Relaxed surfaces of Hf3GeN2 (P63/mmc)

Miller indices refer to the conventional cell with roughly a = 3.2 Å, c = 19.1 Å. A slab's termination, or an adsorbate's site, needn't be the most stable one. Unless it was free, the lattice is the bulk crystal's, which may come from another functional.

A (10-10) slab (8 Ge, 24 Hf and 16 N atoms), relaxed in r2SCAN with the first 24 atoms held:
48
Lattice="3.1819 0 0 0 19.0341 0 0 0 28.778" pbc="T T F"
N 1.591 1.282 12.093
N 1.591 8.235 12.093
Hf 1.591 12.143 12.093
Hf 1.591 16.408 12.093
Hf 0 0 13.011
Ge 0 4.759 13.011
Hf 0 9.517 13.011
Ge 0 14.276 13.011
Hf 1.591 2.626 13.93
Hf 1.591 6.891 13.93
N 1.591 10.799 13.93
N 1.591 17.752 13.93
N 0 1.282 14.848
N 0 8.235 14.848
Hf 0 12.143 14.848
Hf 0 16.408 14.848
Hf 1.591 0 15.767
Ge 1.591 4.759 15.767
Hf 1.591 9.517 15.767
Ge 1.591 14.276 15.767
Hf 0 2.626 16.685
Hf 0 6.891 16.685
N 0 10.799 16.685
N 0 17.752 16.685
Ge 0 4.759 7.658
Hf 1.591 2.632 8.589
Hf 1.591 6.885 8.589
N 0 1.238 9.272
N 0 8.279 9.272
Hf 1.591 0.08 10.323
Ge 1.591 4.759 10.286
Hf 1.591 9.437 10.323
N 0 10.834 11.123
N 0 17.717 11.123
Hf 0 2.621 11.211
Hf 0 6.896 11.211
Hf 1.591 12.138 17.567
Hf 1.591 16.413 17.567
N 1.591 1.317 17.655
N 1.591 8.2 17.655
Hf 0 9.597 18.455
Ge 0 14.276 18.492
Hf 0 18.954 18.455
N 1.591 10.755 19.506
N 1.591 17.796 19.506
Hf 0 12.149 20.189
Hf 0 16.402 20.189
Ge 1.591 14.276 21.12

A (10-10) slab with GeHfN6 beyond the crystal's formula (18 Ge, 52 Hf and 40 N atoms), relaxed in r2SCAN:
110
Lattice="6.3638 0 0 0 19.0341 0 0 0 27.8595" pbc="T T F"
N 3.183 1.178 7.744
N 6.363 1.178 7.744
N 3.183 8.339 7.744
N 6.363 8.339 7.744
Hf 1.591 0.112 8.438
Hf 1.591 9.405 8.438
Hf 4.773 0.104 8.451
Ge 1.591 4.759 8.492
Ge 4.773 4.759 8.479
Hf 4.773 9.413 8.451
Ge 1.591 14.276 8.743
Hf 3.184 2.615 9.193
Hf 6.362 2.615 9.193
Hf 3.184 6.902 9.193
Hf 6.362 6.902 9.193
N 3.194 10.819 9.359
N 6.352 10.819 9.359
N 3.194 17.732 9.359
N 6.352 17.732 9.359
N 1.591 1.326 10.202
N 4.773 1.324 10.203
N 1.591 8.191 10.202
N 4.773 8.193 10.203
Hf 1.591 12.01 10.18
Hf 1.591 16.541 10.18
Hf 4.773 12.033 10.253
Hf 4.773 16.518 10.253
Ge 3.214 14.276 10.88
Ge 6.332 14.276 10.88
Ge 3.188 4.759 11.142
Ge 6.358 4.759 11.142
Hf 0.002 0.047 11.2
Hf 3.18 0.047 11.2
Hf 0.002 9.47 11.2
Hf 3.18 9.47 11.2
Hf 1.591 2.624 12.095
Hf 4.773 2.627 12.098
Hf 1.591 6.893 12.095
Hf 4.773 6.891 12.098
N 1.591 10.816 12.082
N 4.773 10.818 12.061
N 1.591 17.735 12.082
N 4.773 17.733 12.061
N 0.002 1.317 13.044
N 3.18 1.317 13.044
N 0.002 8.2 13.044
N 3.18 8.2 13.044
Hf 0.004 12.201 12.986
Hf 3.178 12.201 12.986
Hf 0.004 16.35 12.986
Hf 3.178 16.35 12.986
Hf 1.591 0 13.93
Hf 4.773 0 13.93
Hf 1.591 9.517 13.93
Hf 4.773 9.517 13.93
Ge 1.591 14.276 13.905
Ge 4.773 14.276 13.893
Ge 1.591 4.759 13.955
Ge 4.773 4.759 13.967
N 0.002 10.834 14.816
N 3.18 10.834 14.816
N 0.002 17.717 14.816
N 3.18 17.717 14.816
Hf 0.004 2.684 14.873
Hf 3.178 2.684 14.873
Hf 0.004 6.833 14.873
Hf 3.178 6.833 14.873
N 1.591 1.299 15.777
N 4.773 1.301 15.798
N 1.591 8.218 15.777
N 4.773 8.216 15.798
Hf 1.591 12.141 15.765
Hf 4.773 12.144 15.761
Hf 1.591 16.41 15.765
Hf 4.773 16.408 15.761
Hf 0.002 9.564 16.659
Hf 3.18 9.564 16.659
Ge 3.188 14.276 16.717
Ge 6.358 14.276 16.717
Hf 0.002 18.987 16.659
Hf 3.18 18.987 16.659
Ge 3.214 4.759 16.979
Ge 6.332 4.759 16.979
Hf 4.773 2.516 17.607
Hf 4.773 7.001 17.607
Hf 1.591 2.493 17.68
Hf 1.591 7.024 17.68
N 1.591 10.843 17.657
N 4.773 10.841 17.657
N 1.591 17.708 17.657
N 4.773 17.71 17.657
N 3.194 1.302 18.5
N 6.352 1.302 18.5
N 3.194 8.215 18.5
N 6.352 8.215 18.5
Hf 3.184 12.132 18.667
Hf 6.362 12.132 18.667
Hf 3.184 16.419 18.667
Hf 6.362 16.419 18.667
Ge 1.591 4.759 19.116
Hf 1.591 9.629 19.422
Hf 4.773 9.621 19.409
Ge 1.591 14.276 19.367
Ge 4.773 14.276 19.38
Hf 1.591 18.922 19.422
Hf 4.773 18.93 19.409
N 3.183 10.695 20.116
N 6.363 10.695 20.116
N 3.183 17.856 20.116
N 6.363 17.856 20.116

A (10-10) slab with Hf2N4 beyond the crystal's formula (8 Ge, 26 Hf and 20 N atoms), relaxed in r2SCAN:
54
Lattice="3.1819 0 0 0 19.0341 0 0 0 27.8595" pbc="T T F"
N 0 1.098 7.75
N 0 8.419 7.75
Hf 1.591 0.025 8.466
Ge 1.591 4.759 8.503
Hf 1.591 9.492 8.466
Hf 0 2.566 9.165
Hf 0 6.951 9.165
N 0 10.914 9.37
N 0 17.637 9.37
N 1.591 1.27 10.194
N 1.591 8.247 10.194
Hf 1.591 12.104 10.298
Hf 1.591 16.447 10.298
Ge 0 14.276 10.924
Ge 0 4.759 11.111
Hf 0 9.522 11.202
Hf 0 19.029 11.202
Hf 1.591 2.604 12.054
Hf 1.591 6.913 12.054
N 1.591 10.859 12.087
N 1.591 17.692 12.087
N 0 1.297 13.008
N 0 8.22 13.008
Hf 0 12.21 13.055
Hf 0 16.341 13.055
Hf 1.591 0 13.93
Ge 1.591 4.759 13.894
Hf 1.591 9.517 13.93
Ge 1.591 14.276 13.966
Hf 0 2.693 14.804
Hf 0 6.824 14.804
N 0 10.814 14.852
N 0 17.737 14.852
N 1.591 1.342 15.773
N 1.591 8.175 15.773
Hf 1.591 12.121 15.806
Hf 1.591 16.43 15.806
Hf 0 0.005 16.657
Hf 0 9.512 16.657
Ge 0 14.276 16.748
Ge 0 4.759 16.936
Hf 1.591 2.587 17.562
Hf 1.591 6.93 17.562
N 1.591 10.787 17.665
N 1.591 17.764 17.665
N 0 1.397 18.49
N 0 8.12 18.49
Hf 0 12.083 18.694
Hf 0 16.468 18.694
Hf 1.591 9.542 19.393
Ge 1.591 14.276 19.356
Hf 1.591 19.009 19.393
N 0 10.615 20.109
N 0 17.936 20.109

A (10-10) slab with N2 beyond the crystal's formula (8 Ge, 24 Hf and 18 N atoms), relaxed in r2SCAN:
50
Lattice="3.1819 0 0 0 19.0341 0 0 0 27.8595" pbc="T T F"
N 0 8.391 7.737
Hf 1.591 9.446 8.448
Ge 1.591 4.7 8.466
Hf 0 6.908 9.167
N 0 10.894 9.374
Hf 0 2.674 9.485
N 0 17.502 9.61
N 1.591 1.329 10.196
N 1.591 8.229 10.18
Hf 1.591 12.083 10.282
Hf 1.591 16.461 10.257
Hf 0 0.031 11.008
Ge 0 14.227 11.007
Ge 0 4.797 11.156
Hf 0 9.476 11.189
Hf 1.591 2.622 12.146
Hf 1.591 6.929 12.066
N 1.591 10.842 12.057
N 1.591 17.702 12.062
N 0 1.239 12.983
N 0 8.227 13.015
Hf 0 12.18 13.056
Hf 0 16.352 13.065
Hf 1.591 0 13.93
Ge 1.591 4.777 13.918
Hf 1.591 9.517 13.93
Ge 1.591 14.257 13.941
Hf 0 2.682 14.795
Hf 0 6.854 14.803
N 0 10.807 14.845
N 0 17.795 14.876
Hf 1.591 16.412 15.713
N 1.591 1.332 15.798
N 1.591 8.192 15.802
Hf 1.591 12.105 15.794
Hf 0 9.558 16.67
Ge 0 14.237 16.703
Ge 0 4.807 16.852
Hf 0 19.003 16.852
Hf 1.591 2.573 17.603
Hf 1.591 6.951 17.577
N 1.591 10.805 17.679
N 1.591 17.705 17.663
N 0 1.533 18.249
Hf 0 16.36 18.374
N 0 8.14 18.486
Hf 0 12.126 18.693
Hf 1.591 9.588 19.411
Ge 1.591 14.334 19.394
N 0 10.643 20.122

A (10-10) slab with Ge3HfN4 beyond the crystal's formula (20 Ge, 52 Hf and 38 N atoms), relaxed in r2SCAN:
110
Lattice="6.3638 0 0 0 19.0341 0 0 0 27.8595" pbc="T T F"
N 3.182 1.198 7.672
N 0 8.293 7.734
N 3.182 8.286 7.727
Ge 1.551 4.746 8.421
Ge 4.813 4.746 8.421
Hf 1.594 9.346 8.422
Hf 4.77 9.346 8.422
Hf 1.621 0.162 8.47
Hf 4.743 0.162 8.47
Ge 1.575 14.282 8.728
Ge 4.788 14.282 8.728
Hf 3.182 2.67 9.15
Hf 3.182 6.848 9.191
Hf 0 6.867 9.204
N 0 17.804 9.316
N 3.182 17.859 9.343
Hf 0 2.67 9.387
N 0 10.762 9.355
N 3.182 10.763 9.35
Hf 1.591 11.975 10.147
Hf 4.773 11.975 10.147
N 1.614 1.371 10.237
N 4.75 1.371 10.237
N 1.596 8.153 10.196
N 4.768 8.153 10.196
Hf 1.582 16.585 10.155
Hf 4.782 16.585 10.155
Ge 0 14.28 10.936
Ge 3.182 14.275 10.919
Ge 0 4.754 11.141
Ge 3.182 4.755 11.116
Hf 0 0.107 11.187
Hf 3.182 0.096 11.194
Hf 0 9.422 11.199
Hf 3.182 9.421 11.199
Hf 1.592 2.641 12.133
Hf 4.771 2.641 12.133
Hf 1.592 6.873 12.118
Hf 4.772 6.873 12.118
N 1.591 10.788 12.056
N 4.773 10.788 12.056
N 1.592 17.772 12.067
N 4.772 17.772 12.067
Hf 0 12.182 12.947
Hf 3.182 12.185 12.945
Hf 0 16.365 12.93
Hf 3.182 16.357 12.944
N 0 1.318 13.086
N 3.182 1.332 13.07
N 0 8.184 13.065
N 3.182 8.189 13.067
Hf 1.591 0 13.93
Hf 4.773 0 13.93
Hf 1.591 9.517 13.93
Hf 4.773 9.517 13.93
Ge 1.587 14.273 13.868
Ge 4.776 14.273 13.868
Ge 1.594 4.761 13.991
Ge 4.769 4.761 13.991
N 0 10.845 14.793
N 3.182 10.85 14.794
N 0 17.702 14.789
N 3.182 17.716 14.773
Hf 0 2.677 14.916
Hf 3.182 2.669 14.93
Hf 0 6.849 14.915
Hf 3.182 6.852 14.913
Hf 1.59 12.161 15.741
Hf 4.774 12.161 15.741
Hf 1.59 16.393 15.726
Hf 4.774 16.393 15.726
N 1.59 1.262 15.792
N 4.773 1.262 15.792
N 1.591 8.246 15.803
N 4.772 8.246 15.803
Hf 0 9.613 16.661
Hf 3.182 9.612 16.66
Ge 0 14.279 16.744
Ge 3.182 14.28 16.718
Hf 0 18.938 16.665
Hf 3.182 18.927 16.672
Ge 0 4.759 16.94
Ge 3.182 4.754 16.924
N 1.568 17.663 17.623
N 4.796 17.663 17.623
Hf 1.6 2.449 17.704
Hf 4.764 2.449 17.704
Hf 1.591 7.06 17.712
Hf 4.773 7.06 17.712
N 1.586 10.881 17.663
N 4.778 10.881 17.663
N 0 1.175 18.516
N 3.182 1.23 18.544
N 0 8.271 18.509
N 3.182 8.272 18.505
Hf 3.182 16.364 18.473
Hf 0 12.186 18.669
Hf 3.182 12.167 18.655
Hf 0 16.364 18.709
Ge 1.606 4.752 19.131
Ge 4.757 4.752 19.131
Hf 1.588 9.688 19.437
Hf 4.776 9.688 19.437
Ge 1.631 14.288 19.438
Ge 4.733 14.288 19.438
Hf 1.561 18.872 19.39
Hf 4.803 18.872 19.39
N 0 10.748 20.132
N 3.182 10.741 20.125
N 0 17.836 20.187

A (10-10) slab with GeHfN4 beyond the crystal's formula (18 Ge, 52 Hf and 38 N atoms), relaxed in r2SCAN:
108
Lattice="6.3638 0 0 0 19.0341 0 0 0 27.8595" pbc="T T F"
N 3.18 1.149 7.677
N 3.183 8.339 7.734
N 6.363 8.338 7.741
Ge 1.568 4.751 8.443
Ge 4.79 4.751 8.433
Hf 1.592 9.395 8.434
Hf 4.771 9.404 8.448
Hf 1.619 0.113 8.476
Hf 4.74 0.106 8.488
Ge 1.579 14.285 8.744
Hf 3.181 2.636 9.134
Hf 3.183 6.886 9.18
Hf 6.362 6.892 9.184
N 6.351 17.752 9.328
Hf 6.361 2.655 9.369
N 3.195 10.817 9.363
N 6.353 10.814 9.365
N 3.188 17.808 9.357
N 1.61 1.341 10.229
N 4.75 1.34 10.231
N 1.594 8.185 10.196
N 4.77 8.186 10.198
Hf 1.591 12.009 10.176
Hf 1.581 16.554 10.183
Hf 4.775 12.028 10.253
Hf 4.78 16.535 10.253
Ge 3.221 14.28 10.862
Ge 6.327 14.28 10.879
Ge 3.192 4.757 11.098
Ge 6.363 4.753 11.127
Hf 0.001 0.079 11.187
Hf 3.177 0.07 11.193
Hf 0.004 9.456 11.2
Hf 3.179 9.456 11.2
Hf 1.592 2.627 12.106
Hf 4.769 2.627 12.11
Hf 1.592 6.889 12.094
Hf 4.772 6.888 12.096
N 1.591 10.813 12.075
N 4.773 10.813 12.054
N 1.59 17.749 12.083
N 4.772 17.747 12.061
N 0.002 8.192 13.045
N 3.181 8.198 13.046
Hf 0.004 12.199 12.986
Hf 3.178 12.203 12.984
Hf 0.004 16.349 12.971
Hf 3.178 16.341 12.987
N 0.002 1.309 13.067
N 3.179 1.324 13.053
Hf 1.591 0 13.93
Hf 4.773 0 13.93
Hf 1.591 9.517 13.93
Hf 4.773 9.517 13.93
Ge 1.585 14.274 13.898
Ge 4.777 14.274 13.89
Ge 1.597 4.76 13.962
Ge 4.769 4.76 13.969
N 0.001 10.836 14.813
N 3.18 10.842 14.814
N 0.002 17.71 14.806
N 3.18 17.725 14.793
Hf 0.004 2.693 14.873
Hf 3.178 2.685 14.889
Hf 0.004 6.831 14.875
Hf 3.177 6.835 14.873
Hf 4.777 16.407 15.75
N 1.591 1.285 15.776
N 4.774 1.287 15.798
N 1.591 8.221 15.784
N 4.773 8.221 15.806
Hf 1.59 12.145 15.766
Hf 4.773 12.146 15.763
Hf 1.59 16.407 15.753
Hf 0.003 9.578 16.66
Hf 3.178 9.578 16.66
Ge 3.183 14.281 16.732
Hf 0.004 18.964 16.666
Hf 3.181 18.955 16.673
Ge 6.354 14.277 16.761
Ge 3.219 4.754 16.981
Ge 6.324 4.754 16.998
Hf 4.766 2.499 17.607
Hf 4.771 7.006 17.607
N 1.572 17.693 17.631
N 4.796 17.694 17.628
Hf 1.601 2.48 17.676
Hf 1.591 7.025 17.683
N 1.588 10.849 17.664
N 4.776 10.848 17.662
N 6.357 1.226 18.503
N 3.195 1.282 18.532
N 3.192 8.22 18.495
N 6.351 8.217 18.496
Hf 3.185 16.379 18.49
Hf 3.184 12.142 18.676
Hf 6.363 12.148 18.68
Hf 0.001 16.398 18.725
Ge 1.603 4.749 19.115
Hf 1.589 9.639 19.425
Hf 4.775 9.63 19.411
Ge 1.614 14.284 19.417
Ge 4.756 14.284 19.427
Hf 1.563 18.921 19.384
Hf 4.806 18.928 19.371
N 3.183 10.696 20.118
N 6.363 10.695 20.125
N 0.002 17.885 20.183

A (10-10) slab with Ge3HfN4 beyond the crystal's formula (20 Ge, 52 Hf and 38 N atoms), relaxed in r2SCAN:
110
Lattice="3.1819 0 0 0 38.0681 0 0 0 27.8595" pbc="T T F"
N 0 8.286 7.743
N 0 20.245 7.736
N 0 27.321 7.721
Hf 1.591 9.345 8.442
Hf 1.591 19.182 8.429
Hf 1.591 28.387 8.405
Hf 1.591 0.145 8.536
Ge 1.591 4.729 8.477
Ge 1.591 23.787 8.464
Ge 1.591 14.255 8.746
Ge 1.591 33.332 8.699
Hf 0 6.859 9.208
Hf 0 21.668 9.206
Hf 0 25.907 9.2
Hf 0 2.646 9.292
N 0 29.807 9.32
N 0 36.889 9.301
N 0 10.75 9.378
N 0 17.771 9.354
Hf 1.591 31.02 10.115
Hf 1.591 35.628 10.137
N 1.591 8.145 10.208
Hf 1.591 11.961 10.177
Hf 1.591 16.562 10.159
N 1.591 20.382 10.201
N 1.591 27.2 10.187
N 1.591 1.383 10.294
Ge 0 33.317 10.892
Ge 0 14.262 10.955
Ge 0 4.738 11.137
Ge 0 23.793 11.143
Hf 0 0.097 11.19
Hf 0 9.406 11.22
Hf 0 19.109 11.201
Hf 0 28.482 11.179
N 1.591 29.843 12.036
Hf 1.591 2.641 12.147
Hf 1.591 6.859 12.126
N 1.591 10.77 12.082
N 1.591 17.753 12.068
Hf 1.591 21.671 12.114
Hf 1.591 25.921 12.106
N 1.591 36.808 12.076
Hf 0 31.227 12.922
Hf 0 35.396 12.916
Hf 0 12.172 12.97
Hf 0 16.361 12.956
N 0 27.242 13.045
N 0 1.328 13.083
N 0 8.166 13.088
N 0 20.359 13.061
Ge 1.591 33.31 13.847
Hf 1.591 0 13.93
Hf 1.591 9.498 13.948
Ge 1.591 14.269 13.887
Hf 1.591 19.034 13.93
Hf 1.591 28.57 13.911
Ge 1.591 4.758 14.012
Ge 1.591 23.8 13.972
N 0 10.826 14.814
N 0 17.709 14.798
N 0 29.902 14.771
N 0 36.74 14.776
Hf 0 2.672 14.944
Hf 0 6.841 14.937
Hf 0 21.707 14.903
Hf 0 25.896 14.889
Hf 1.591 16.397 15.746
Hf 1.591 31.209 15.733
Hf 1.591 35.428 15.713
N 1.591 1.26 15.784
N 1.591 8.226 15.824
Hf 1.591 12.147 15.754
N 1.591 20.315 15.792
N 1.591 27.298 15.777
Hf 0 28.662 16.639
Hf 0 9.587 16.681
Ge 0 14.276 16.716
Hf 0 18.959 16.659
Ge 0 33.33 16.722
Hf 0 37.971 16.669
Ge 0 23.806 16.905
Ge 0 4.751 16.967
N 1.591 36.685 17.565
Hf 1.591 2.44 17.723
Hf 1.591 7.048 17.744
N 1.591 10.869 17.673
N 1.591 17.686 17.658
Hf 1.591 21.506 17.7
Hf 1.591 26.107 17.683
N 1.591 29.923 17.651
N 0 8.261 18.54
N 0 20.297 18.505
N 0 27.318 18.481
N 0 1.179 18.559
Hf 0 35.423 18.568
Hf 0 12.161 18.66
Hf 0 16.4 18.654
Hf 0 31.209 18.652
Ge 1.591 23.813 19.114
Ge 1.591 4.737 19.16
Hf 1.591 37.923 19.324
Ge 1.591 14.282 19.395
Hf 1.591 18.886 19.431
Hf 1.591 28.723 19.418
Ge 1.591 33.339 19.383
Hf 1.591 9.681 19.454
N 0 10.747 20.139
N 0 17.823 20.123
N 0 29.782 20.117

A (10-10) slab with Hf4N6 beyond the crystal's formula (16 Ge, 52 Hf and 38 N atoms), relaxed in r2SCAN:
106
Lattice="6.3638 0 0 0 19.0341 0 0 0 27.8595" pbc="T T F"
N 3.182 1.057 7.675
N 0 8.416 7.746
N 3.182 8.43 7.739
Hf 1.621 0.019 8.492
Hf 4.742 0.019 8.492
Ge 1.613 4.758 8.459
Ge 4.751 4.758 8.459
Hf 1.59 9.486 8.461
Hf 4.774 9.486 8.461
Hf 3.182 2.569 9.102
Hf 0 6.935 9.153
Hf 3.182 6.957 9.162
Hf 0 2.627 9.34
N 0 17.654 9.342
N 0 10.912 9.373
N 3.182 10.913 9.376
N 3.182 17.714 9.368
N 1.608 1.282 10.209
N 4.756 1.282 10.209
N 1.59 8.246 10.188
N 4.774 8.246 10.188
Hf 1.591 12.102 10.296
Hf 4.773 12.102 10.296
Hf 1.583 16.464 10.295
Hf 4.781 16.464 10.295
Ge 0 14.281 10.92
Ge 3.182 14.284 10.887
Ge 3.182 4.758 11.045
Ge 0 4.749 11.103
Hf 0 0.033 11.185
Hf 3.182 0.022 11.191
Hf 0 9.51 11.201
Hf 3.182 9.511 11.202
Hf 1.596 2.603 12.058
Hf 4.768 2.603 12.058
Hf 1.593 6.911 12.051
Hf 4.771 6.911 12.051
N 1.591 10.856 12.081
N 4.773 10.856 12.081
N 1.59 17.705 12.085
N 4.774 17.705 12.085
N 0 1.291 13.031
N 3.182 1.304 13.019
N 0 8.21 13.009
N 3.182 8.219 13.012
Hf 0 16.341 13.046
Hf 0 12.212 13.056
Hf 3.182 12.215 13.053
Hf 3.182 16.331 13.058
Hf 1.591 0 13.93
Hf 4.773 0 13.93
Ge 1.596 4.757 13.891
Ge 4.768 4.757 13.891
Hf 1.591 9.517 13.93
Hf 4.773 9.517 13.93
Ge 1.586 14.277 13.969
Ge 4.778 14.277 13.969
Hf 0 2.704 14.801
Hf 3.182 2.693 14.813
Hf 0 6.819 14.807
Hf 3.182 6.822 14.804
N 0 10.815 14.848
N 0 17.73 14.84
N 3.182 17.743 14.828
N 3.182 10.824 14.85
N 1.592 1.329 15.775
N 4.772 1.329 15.775
N 1.591 8.178 15.779
N 4.773 8.178 15.779
Hf 1.589 12.123 15.809
Hf 4.775 12.123 15.809
Hf 1.586 16.431 15.802
Hf 4.778 16.431 15.802
Hf 0 9.523 16.657
Hf 3.182 9.524 16.659
Hf 0 19.012 16.669
Hf 3.182 19.001 16.675
Ge 0 14.276 16.814
Ge 3.182 14.285 16.757
Ge 3.182 4.753 16.939
Ge 0 4.75 16.972
Hf 1.599 2.57 17.564
Hf 4.765 2.57 17.564
Hf 1.591 6.932 17.563
Hf 4.772 6.932 17.563
N 1.592 10.788 17.671
N 4.772 10.788 17.671
N 1.574 17.752 17.65
N 4.79 17.752 17.65
N 0 1.32 18.491
N 3.182 1.38 18.517
N 0 8.121 18.483
N 3.182 8.122 18.486
Hf 3.182 16.407 18.52
Hf 0 12.077 18.698
Hf 3.182 12.099 18.707
Hf 0 16.465 18.758
Hf 1.592 9.548 19.399
Hf 4.772 9.548 19.399
Ge 1.569 14.276 19.401
Ge 4.795 14.276 19.401
Hf 1.561 19.015 19.367
Hf 4.803 19.015 19.367
N 0 10.604 20.121
N 3.182 10.618 20.113
N 0 17.977 20.185

A (10-10) slab with Ge4Hf2N4 beyond the crystal's formula (18 Ge, 44 Hf and 32 N atoms), relaxed in r2SCAN:
94
Lattice="6.3638 0 0 0 19.0341 0 0 0 26.0224" pbc="T T F"
Ge 0 4.759 7.536
Ge 3.182 4.759 7.529
Ge 0 14.276 7.793
Hf 1.592 2.775 8.614
Hf 4.771 2.775 8.614
Hf 1.592 6.742 8.614
Hf 4.771 6.742 8.614
N 1.615 10.84 8.62
N 4.749 10.84 8.62
N 1.615 17.711 8.62
N 4.749 17.711 8.62
Hf 0 11.921 9.12
Hf 0 16.63 9.12
Hf 3.182 11.947 9.184
Hf 3.182 16.604 9.184
N 0 1.456 9.339
N 3.182 1.456 9.335
N 0 8.061 9.339
N 3.182 8.061 9.335
Ge 1.608 14.276 9.919
Ge 4.756 14.276 9.919
Hf 1.593 0.122 10.109
Hf 4.771 0.122 10.109
Hf 1.593 9.395 10.109
Hf 4.771 9.395 10.109
Ge 1.59 4.759 10.425
Ge 4.774 4.759 10.425
N 0 10.768 11.108
N 3.182 10.79 11.079
N 0 17.783 11.108
N 3.182 17.761 11.079
Hf 0 2.663 11.341
Hf 3.182 2.662 11.339
Hf 0 6.854 11.341
Hf 3.182 6.855 11.339
Hf 1.59 12.149 11.995
Hf 4.774 12.149 11.995
Hf 1.59 16.402 11.995
Hf 4.774 16.402 11.995
N 1.587 1.284 12.139
N 4.777 1.284 12.139
N 1.587 8.233 12.139
N 4.777 8.233 12.139
Ge 0 14.276 12.771
Ge 3.182 14.276 12.81
Hf 0 0 13.011
Hf 3.182 0 13.011
Hf 0 9.517 13.011
Hf 3.182 9.517 13.011
Ge 3.182 4.759 13.213
Ge 0 4.759 13.251
N 1.587 10.801 13.883
N 4.777 10.801 13.883
N 1.587 17.75 13.883
N 4.777 17.75 13.883
Hf 1.59 2.632 14.028
Hf 4.774 2.632 14.028
Hf 1.59 6.885 14.028
Hf 4.774 6.885 14.028
Hf 0 12.18 14.682
Hf 3.182 12.179 14.683
Hf 0 16.371 14.682
Hf 3.182 16.372 14.683
N 0 1.251 14.914
N 3.182 1.273 14.944
N 3.182 8.244 14.944
N 0 8.266 14.914
Ge 1.59 14.276 15.597
Ge 4.774 14.276 15.597
Hf 1.593 9.639 15.913
Hf 4.771 9.639 15.913
Hf 1.593 18.912 15.913
Hf 4.771 18.912 15.913
Ge 1.608 4.759 16.104
Ge 4.756 4.759 16.104
N 0 10.973 16.684
N 3.182 10.973 16.688
N 0 17.578 16.684
N 3.182 17.578 16.688
Hf 3.182 2.43 16.839
Hf 3.182 7.087 16.839
Hf 0 2.404 16.902
Hf 0 7.113 16.902
N 1.615 1.323 17.403
N 4.749 1.323 17.403
N 1.615 8.194 17.403
N 4.749 8.194 17.403
Hf 1.592 12.292 17.408
Hf 4.771 12.292 17.408
Hf 1.592 16.259 17.408
Hf 4.771 16.259 17.408
Ge 0 4.759 18.23
Ge 0 14.276 18.487
Ge 3.182 14.276 18.493

A (10-10) slab with Ge3HfN2 beyond the crystal's formula (20 Ge, 52 Hf and 36 N atoms), relaxed in r2SCAN:
108
Lattice="6.3638 0 0 0 19.0341 0 0 0 27.8595" pbc="T T F"
N 0 1.218 7.669
N 0 8.299 7.669
Ge 1.682 4.759 8.389
Ge 4.682 4.759 8.389
Hf 1.558 0.181 8.471
Hf 4.806 0.181 8.471
Hf 1.558 9.336 8.471
Hf 4.806 9.336 8.471
Ge 1.614 14.276 8.727
Ge 4.75 14.276 8.727
Hf 0 2.707 9.137
Hf 0 6.81 9.137
N 0 10.678 9.338
N 3.182 10.734 9.312
N 3.182 17.817 9.312
N 0 17.873 9.338
Hf 3.182 2.684 9.39
Hf 3.182 6.833 9.39
Hf 1.601 11.962 10.146
Hf 4.763 11.962 10.146
Hf 1.601 16.589 10.146
Hf 4.763 16.589 10.146
N 1.565 1.38 10.235
N 4.798 1.38 10.235
N 1.565 8.137 10.235
N 4.798 8.137 10.235
Ge 0 14.276 10.898
Ge 3.182 14.276 10.927
Ge 0 4.759 11.1
Hf 0 0.102 11.193
Hf 3.182 0.114 11.189
Ge 3.182 4.759 11.178
Hf 0 9.415 11.193
Hf 3.182 9.403 11.189
Hf 1.587 2.64 12.134
Hf 4.777 2.64 12.134
Hf 1.587 6.877 12.134
Hf 4.777 6.877 12.134
N 1.59 10.774 12.061
N 4.774 10.774 12.061
N 1.59 17.777 12.061
N 4.774 17.777 12.061
Hf 0 12.191 12.93
Hf 3.182 12.183 12.917
Hf 0 16.36 12.93
Hf 3.182 16.368 12.917
N 0 1.332 13.077
N 3.182 1.326 13.091
N 0 8.185 13.077
N 3.182 8.191 13.091
Hf 1.591 0 13.93
Hf 4.773 0 13.93
Hf 1.591 9.517 13.93
Hf 4.773 9.517 13.93
Ge 1.594 14.276 13.854
Ge 4.77 14.276 13.854
Ge 1.588 4.759 14.005
Ge 4.776 4.759 14.005
N 0 10.843 14.769
N 3.182 10.849 14.782
N 0 17.708 14.769
N 3.182 17.702 14.782
Hf 0 2.666 14.943
Hf 3.182 2.674 14.929
Hf 3.182 6.843 14.929
Hf 0 6.851 14.943
Hf 1.595 12.157 15.725
Hf 4.769 12.157 15.725
Hf 1.595 16.394 15.725
Hf 4.769 16.394 15.725
N 1.592 1.257 15.798
N 4.772 1.257 15.798
N 1.592 8.26 15.798
N 4.772 8.26 15.798
Hf 0 9.631 16.671
Hf 3.182 9.619 16.666
Ge 0 14.276 16.681
Hf 0 18.92 16.671
Hf 3.182 18.932 16.666
Ge 3.182 14.276 16.759
Ge 0 4.759 16.932
Ge 3.182 4.759 16.961
N 1.617 10.897 17.625
N 4.747 10.897 17.625
N 1.617 17.654 17.625
N 4.747 17.654 17.625
Hf 1.581 2.445 17.713
Hf 4.783 2.445 17.713
Hf 1.581 7.072 17.713
Hf 4.783 7.072 17.713
N 0 1.217 18.548
N 3.182 1.161 18.522
N 0 8.3 18.548
N 3.182 8.356 18.522
Hf 0 12.201 18.47
Hf 0 16.35 18.47
Hf 3.182 12.224 18.723
Hf 3.182 16.327 18.723
Ge 1.568 4.759 19.132
Ge 4.796 4.759 19.132
Hf 1.624 9.698 19.389
Hf 4.739 9.698 19.389
Hf 1.624 18.853 19.389
Hf 4.739 18.853 19.389
Ge 1.5 14.276 19.471
Ge 4.864 14.276 19.471
N 3.182 10.735 20.19
N 3.182 17.816 20.19
